Relaxed surfaces of CrNb4C4 (I4/m)

Miller indices refer to the conventional cell with roughly a = 7.0 Å, c = 4.4 Å. A slab's termination, or an adsorbate's site, needn't be the most stable one. Unless it was free, the lattice is the bulk crystal's, which may come from another functional.

A (001) slab (24 C, 6 Cr and 24 Nb atoms), relaxed in r2SCAN:
54
Lattice="7.0214 0 0 0 7.0214 0 0 0 25.8934" pbc="T T F"
C 2.099 0.718 7.318
C 6.303 2.099 7.318
C 0.718 4.923 7.318
C 4.923 6.303 7.318
Cr 0 0 7.407
Nb 4.331 1.268 7.505
Nb 1.268 2.69 7.505
Nb 5.753 4.331 7.505
Nb 2.69 5.753 7.505
Nb 2.202 0.801 9.63
C 4.209 1.428 9.599
Nb 6.221 2.202 9.63
C 1.428 2.813 9.599
C 5.594 4.209 9.599
Nb 0.801 4.82 9.63
C 2.813 5.594 9.599
Nb 4.82 6.221 9.63
Cr 3.511 3.511 9.67
C 2.065 0.69 11.847
Nb 4.338 1.293 11.814
C 6.332 2.065 11.847
Nb 1.293 2.683 11.814
Nb 5.729 4.338 11.814
C 0.69 4.957 11.847
Nb 2.683 5.729 11.814
C 4.957 6.332 11.847
Cr 0 0 11.875
C 4.2 1.446 14.047
C 1.446 2.821 14.047
Cr 3.511 3.511 14.019
C 5.575 4.2 14.047
C 2.821 5.575 14.047
Nb 2.218 0.827 14.08
Nb 6.194 2.218 14.08
Nb 0.827 4.803 14.08
Nb 4.803 6.194 14.08
Cr 0 0 16.224
C 2.083 0.698 16.294
Nb 4.312 1.309 16.264
C 6.323 2.083 16.294
Nb 1.309 2.71 16.264
Nb 5.712 4.312 16.264
C 0.698 4.939 16.294
Nb 2.71 5.712 16.264
C 4.939 6.323 16.294
Nb 2.243 0.821 18.388
Nb 6.201 2.243 18.388
Nb 0.821 4.779 18.388
Nb 4.779 6.201 18.388
Cr 3.511 3.511 18.487
C 4.229 1.412 18.575
C 1.412 2.792 18.575
C 5.609 4.229 18.575
C 2.792 5.609 18.575

A (130) slab (40 C, 10 Cr and 40 Nb atoms), relaxed in r2SCAN:
90
Lattice="4.4454 0 0 0 22.2037 0 0 0 23.9574" pbc="T T F"
C 2.223 0.085 7.444
C 0 11.187 7.444
C 2.223 4.406 7.476
C 0 6.655 7.536
C 2.223 8.882 7.473
C 0 15.508 7.476
C 2.223 17.757 7.536
C 0 19.984 7.473
Nb 2.223 10.975 7.604
Nb 0 22.077 7.604
Cr 2.223 2.254 7.666
Nb 0 4.596 7.688
Nb 2.223 6.671 7.686
Nb 0 8.815 7.683
Cr 0 13.356 7.666
Nb 2.223 15.698 7.688
Nb 0 17.773 7.686
Nb 2.223 19.917 7.683
Nb 2.223 0.07 9.616
Nb 0 11.172 9.616
Nb 2.223 4.314 9.734
C 0 4.493 9.743
C 0 8.837 9.74
Nb 0 15.416 9.734
C 2.223 15.595 9.743
C 2.223 19.939 9.74
C 0 -0.002 9.791
C 2.223 2.22 9.759
Cr 0 6.674 9.76
Nb 2.223 9.009 9.822
C 2.223 11.1 9.791
C 0 13.321 9.759
Cr 2.223 17.776 9.76
Nb 0 20.111 9.822
Nb 0 2.139 9.906
Nb 2.223 13.241 9.906
Nb 0 4.521 11.831
Nb 2.223 15.622 11.831
C 0 6.665 11.921
Nb 0 8.742 11.893
C 2.223 17.766 11.921
Nb 2.223 19.843 11.893
Cr 0 0 11.979
C 0 2.181 11.993
C 2.223 4.437 12.036
C 2.223 8.921 11.964
Cr 2.223 11.102 11.979
C 2.223 13.283 11.993
C 0 15.539 12.036
C 0 20.023 11.964
Nb 2.223 2.36 12.064
Nb 2.223 6.581 12.126
Nb 0 13.462 12.064
Nb 0 17.683 12.126
Nb 0 2.093 14.135
Nb 2.223 8.963 14.052
Nb 2.223 13.195 14.135
Nb 0 20.064 14.052
C 0 0.002 14.166
C 2.223 2.265 14.218
Cr 2.223 4.428 14.197
C 2.223 6.609 14.215
Nb 0 6.787 14.223
C 0 8.882 14.198
C 2.223 11.103 14.166
C 0 13.367 14.218
Cr 0 15.53 14.197
C 0 17.711 14.215
Nb 2.223 17.889 14.223
C 2.223 19.984 14.198
Nb 0 11.032 14.341
Nb 2.223 22.133 14.341
Nb 2.223 2.287 16.274
Nb 0 4.43 16.271
Nb 2.223 6.506 16.27
Cr 0 8.847 16.292
Nb 0 13.388 16.274
Nb 2.223 15.532 16.271
Nb 0 17.608 16.27
Cr 2.223 19.949 16.292
Nb 0 0.127 16.353
C 2.223 4.446 16.421
Nb 2.223 11.229 16.353
C 0 15.548 16.421
C 0 2.22 16.485
C 0 6.696 16.482
C 0 11.016 16.514
C 2.223 13.322 16.485
C 2.223 17.798 16.482
C 2.223 22.118 16.514

A (100) slab (32 C, 8 Cr and 32 Nb atoms, net moment 3.1 μB), relaxed in r2SCAN:
72
Lattice="4.4454 0 0 0 14.0429 0 0 0 28.8229" pbc="T T F"
Cr 0 0.175 7.622
C 0 2.158 8.019
C 0 9.306 8.079
Nb 2.223 2.211 8.31
Nb 2.223 9.358 8.286
C 2.223 4.191 8.803
Nb 0 11.32 8.793
C 2.223 11.272 8.83
Nb 0 4.14 8.936
C 0 6.246 9.444
C 0 13.376 9.484
Nb 2.223 6.131 9.618
Nb 2.223 13.238 9.598
Nb 0 8.253 9.981
C 2.223 8.474 10.134
Nb 0 1.339 10.189
C 2.223 1.486 10.233
Cr 2.223 3.509 10.936
Cr 2.223 10.567 10.933
C 2.223 5.581 11.591
C 2.223 12.621 11.606
Nb 0 5.729 11.732
Nb 0 12.756 11.722
Nb 2.223 7.852 12.137
Nb 2.223 0.817 12.211
C 0 7.72 12.316
C 0 0.681 12.377
C 2.223 2.828 12.973
C 2.223 9.842 12.952
Nb 0 2.693 13.132
Nb 0 9.705 13.107
Nb 2.223 4.808 13.595
Nb 2.223 11.824 13.604
C 0 4.96 13.725
C 0 11.985 13.731
Cr 0 0.002 14.427
Cr 0 7.019 14.396
C 0 2.062 15.098
C 0 9.079 15.092
Nb 2.223 2.213 15.227
Nb 2.223 9.24 15.219
Nb 0 4.328 15.691
Nb 0 11.359 15.716
C 2.223 4.193 15.85
C 2.223 11.223 15.871
C 0 6.34 16.446
C 0 13.344 16.507
Nb 2.223 6.205 16.612
Nb 2.223 13.212 16.686
Nb 0 1.293 17.091
Nb 0 8.308 17.1
C 2.223 1.44 17.232
C 2.223 8.444 17.217
Cr 2.223 3.513 17.887
Cr 2.223 10.497 17.89
C 2.223 5.536 18.589
Nb 0 5.682 18.634
C 2.223 12.59 18.688
Nb 0 12.811 18.842
Nb 2.223 0.89 19.205
Nb 2.223 7.826 19.224
C 0 7.688 19.339
C 0 0.775 19.379
Nb 0 2.881 19.887
C 2.223 2.831 20.02
Nb 0 9.745 20.03
C 2.223 9.792 19.993
Nb 2.223 4.811 20.512
Nb 2.223 11.707 20.537
C 0 11.758 20.744
C 0 4.863 20.804
Cr 0 6.846 21.201
